Relaxed crystal structures

Na2HPO4 (Pmn21), relaxed in r2SCAN:
{"group": "Pmn2_1", "cell": {"a": 7.936, "b": 5.655, "c": 4.629}, "sites": [["Na", "4b", 0.2398, 0.2924, 0.995], ["P", "2a", 0, 0.809, 0.0507], ["O", "4b", 0.1614, 0.6796, 0.9716], ["O", "2a", 0, 0.0604, 0.8758], ["O", "2a", 0, 0.8845, 0.3665], ["H", "2a", 0, 1.0252, 0.6641]]}

Na2HPO4 (Pmn21), relaxed in PBEsol:
{"group": "Pmn2_1", "cell": {"a": 7.992, "b": 5.696, "c": 4.609}, "sites": [["Na", "4b", 0.2375, 0.2915, 0.995], ["P", "2a", 0, 0.808, 0.0512], ["O", "4b", 0.1612, 0.6779, 0.9742], ["O", "2a", 0, 0.0566, 0.8726], ["O", "2a", 0, 0.8849, 0.3702], ["H", "2a", 0, 0.0158, 0.6553]]}

Na5(HPO4)(PO4) (Pmn21), relaxed in r2SCAN:
{"group": "Pmn2_1", "cell": {"a": 7.323, "b": 11.622, "c": 4.969}, "sites": [["Na", "4b", 0.2336, 0.1519, -0.008], ["Na", "4b", 0.2481, 0.6534, 0], ["Na", "2a", 0.5, 0.4098, -0.0015], ["P", "2a", 0, 0.9007, 0.0261], ["P", "2a", 0, 0.4102, 0.0366], ["O", "4b", 0.1737, 0.8394, 0.9418], ["O", "2a", 0, 0.0253, 0.8633], ["O", "2a", 0, 0.9343, 0.3228], ["O", "4b", 0.1758, 0.346, 0.945], ["O", "2a", 0, 0.5364, 0.9336], ["O", "2a", 0, 0.4146, 0.3453], ["H", "2a", 0, 1.0125, 0.6681]]}

Na8(HPO4)(PO4)2 (Pmn21), relaxed in r2SCAN:
{"group": "Pmn2_1", "cell": {"a": 7.056, "b": 17.449, "c": 5.246}, "sites": [["Na", "4b", 0.2398, 0.1031, 0.9956], ["Na", "4b", 0.2416, 0.4385, -0.005], ["Na", "4b", 0.2523, 0.7699, -0.0014], ["Na", "2a", 0.5, 0.2811, 0.9968], ["Na", "2a", 0.5, 0.6085, 0.9912], ["P", "2a", 0, 0.9319, 0.0116], ["P", "2a", 0, 0.2738, 0.0139], ["P", "2a", 0, 0.6059, 0.0146], ["O", "4b", 0.1799, 0.8933, 0.9191], ["O", "2a", 0, 0.0185, 0.8752], ["O", "2a", 0, 0.949, 0.2956], ["O", "4b", 0.1814, 0.2307, 0.9256], ["O", "2a", 0, 0.3567, 0.9072], ["O", "2a", 0, 0.2779, 0.3066], ["O", "4b", 0.181, 0.5646, 0.9171], ["O", "2a", 0, 0.6907, 0.9265], ["O", "2a", 0, 0.6034, 0.3086], ["H", "2a", 0, 0.0142, 0.6904]]}

Na5(HPO4)(PO4) (Pm), relaxed in r2SCAN:
{"group": "Pm", "cell": {"a": 5.41, "b": 7.731, "c": 4.895, "beta": 85.25}, "sites": [["Na", "2c", 0.305, 0.2394, 0], ["Na", "2c", 0.7355, 0.2445, 0.4751], ["Na", "1b", 0.7969, 0.5, 0.0014], ["P", "1a", 0.8539, 0, -0.0004], ["P", "1b", 0.215, 0.5, 0.5315], ["O", "2c", 0.7186, 0.1666, 0.9389], ["O", "1a", 0.1135, 0, 0.8039], ["O", "1a", 0.9438, 0, 0.2865], ["O", "2c", 0.3502, 0.3348, 0.4253], ["O", "1b", 0.9413, 0.5, 0.4505], ["O", "1b", 0.2043, 0.5, 0.8491], ["H", "1a", 0.0894, 0, 0.6071]]}

Na5(HPO4)(PO4) (Cm), relaxed in r2SCAN:
{"group": "Cm", "cell": {"a": 9.853, "b": 15.707, "c": 5.242, "beta": 92.67}, "sites": [["Na", "2a", 0, 0, 0], ["Na", "2a", 0.4123, 0, 0.9451], ["Na", "4b", 0.188, 0.1365, 0.9807], ["Na", "4b", 0.2057, 0.3842, 0.9438], ["Na", "4b", 0.4234, 0.3679, 0.4314], ["Na", "4b", 0.479, 0.1185, 0.4298], ["H", "4b", 0.2633, 0.2421, 0.6327], ["P", "2a", 0.1969, 0, 0.4596], ["P", "2a", 0.7137, 0, 0.5187], ["P", "4b", 0.4565, 0.2402, 0.87], ["O", "2a", 0.1941, 0, 0.7576], ["O", "2a", 0.3458, 0, 0.3791], ["O", "2a", 0.6, 0, 0.7138], ["O", "2a", 0.8517, 0, 0.6707], ["O", "4b", 0.1, 0.2625, 0.7721], ["O", "4b", 0.1236, 0.0795, 0.3483], ["O", "4b", 0.202, 0.4189, 0.3537], ["O", "4b", 0.3608, 0.2369, 0.6043], ["O", "4b", 0.4221, 0.1599, 0.0153], ["O", "4b", 0.4255, 0.3242, 0.9978]]}

Na7(HPO4)2(PO4) (Pmn21), relaxed in r2SCAN:
{"group": "Pmn2_1", "cell": {"a": 7.607, "b": 17.224, "c": 4.783}, "sites": [["Na", "4b", 0.2484, 0.101, 0.0096], ["Na", "2a", 0.5, 0.9361, 0.0097], ["Na", "4b", 0.2406, 0.4317, 0.9912], ["Na", "4b", 0.2305, 0.767, 1], ["P", "2a", 0, 0.9408, 0.062], ["P", "2a", 0, 0.2681, 0.0469], ["P", "2a", 0, 0.602, 0.037], ["O", "4b", 0.1702, 0.898, 0.9681], ["O", "2a", 0, 0.0268, 0.9615], ["O", "2a", 0, 0.943, 0.3826], ["O", "4b", 0.1678, 0.2263, 0.9641], ["O", "2a", 0, 0.3512, 0.8759], ["O", "2a", 0, 0.2912, 0.3547], ["O", "4b", 0.1678, 0.5593, 0.9603], ["O", "2a", 0, 0.684, 0.8609], ["O", "2a", 0, 0.6287, 0.341], ["H", "2a", 0, 0.3402, 0.6727], ["H", "2a", 0, 0.6737, 0.6569]]}

Na7(HPO4)2(PO4) (Pmn21), relaxed in PBEsol:
{"group": "Pmn2_1", "cell": {"a": 7.697, "b": 17.262, "c": 4.758}, "sites": [["Na", "4b", 0.2482, 0.1004, 0.0096], ["Na", "2a", 0.5, 0.9369, 0.0102], ["Na", "4b", 0.2385, 0.4309, 0.9905], ["Na", "4b", 0.2291, 0.7664, -0.0023], ["P", "2a", 0, 0.9403, 0.0638], ["P", "2a", 0, 0.2682, 0.0461], ["P", "2a", 0, 0.602, 0.0382], ["O", "4b", 0.1693, 0.8976, 0.9692], ["O", "2a", 0, 0.0268, 0.9644], ["O", "2a", 0, 0.9421, 0.388], ["O", "4b", 0.1669, 0.2257, 0.9669], ["O", "2a", 0, 0.3502, 0.868], ["O", "2a", 0, 0.2929, 0.3565], ["O", "4b", 0.1669, 0.5587, 0.9641], ["O", "2a", 0, 0.6831, 0.8564], ["O", "2a", 0, 0.6297, 0.3451], ["H", "2a", 0, 0.3371, 0.6597], ["H", "2a", 0, 0.6708, 0.6473]]}

Na7(HPO4)2(PO4) (Pmn21), relaxed in r2SCAN:
{"group": "Pmn2_1", "cell": {"a": 7.98, "b": 5.374, "c": 14.262}, "sites": [["Na", "4b", 0.2513, 0.2823, 0.007], ["Na", "4b", 0.2365, 0.2104, 0.3298], ["Na", "4b", 0.2425, 0.326, 0.6654], ["Na", "2a", 0, 0.3572, 0.8658], ["P", "2a", 0, 0.8081, 0.0102], ["P", "2a", 0, 0.7637, 0.342], ["P", "2a", 0, 0.8766, 0.6773], ["O", "4b", 0.1575, 0.6746, -0.0277], ["O", "2a", 0, 0.0851, 0.9826], ["O", "2a", 0, 0.7885, 0.119], ["O", "4b", 0.1625, 0.625, 0.3222], ["O", "2a", 0, 0.0071, 0.2742], ["O", "2a", 0, 0.8763, 0.4407], ["O", "4b", 0.1594, 0.7272, 0.6621], ["O", "2a", 0, 0.1077, 0.6026], ["O", "2a", 0, 1.014, 0.7705], ["H", "2a", 0, -0.0489, 0.2054], ["H", "2a", 0, 0.0513, 0.5364]]}

Na7(HPO4)2(PO4) (Pc), relaxed in r2SCAN:
{"group": "Pn", "cell": {"a": 7.876, "b": 5.42, "c": 14.393, "beta": 90.46}, "sites": [["Na", "2a", 0.265, 0.2911, 0.007], ["Na", "2a", 0.783, 0.3151, 0.039], ["Na", "2a", 0.2444, 0.206, 0.3363], ["Na", "2a", 0.7656, 0.217, 0.3461], ["Na", "2a", 0.2378, 0.2968, 0.6986], ["Na", "2a", 0.7629, 0.3237, 0.662], ["Na", "2a", -0.0412, 0.3283, 0.8693], ["P", "2a", 0.0176, 0.8148, 0.0194], ["P", "2a", 0.0209, 0.7542, 0.3519], ["P", "2a", 0.0078, 0.8625, 0.6855], ["O", "2a", 0.1992, 0.7172, 1.0022], ["O", "2a", 0.889, 0.6579, 0.9635], ["O", "2a", 0.0069, 0.089, 0.9916], ["O", "2a", 0.9795, 0.7885, 0.1251], ["O", "2a", 0.1748, 0.6146, 0.3168], ["O", "2a", 0.8514, 0.6199, 0.3455], ["O", "2a", 0.0013, -0.0039, 0.2848], ["O", "2a", 0.0508, 0.8623, 0.4486], ["O", "2a", 0.16, 0.6902, 0.6811], ["O", "2a", 0.8399, 0.7351, 0.6659], ["O", "2a", 0.032, 0.0821, 0.6096], ["O", "2a", 0.0095, 0.0104, 0.7757], ["H", "2a", 1.0002, 0.9438, 0.2166], ["H", "2a", 0.0311, 0.025, 0.5441]]}
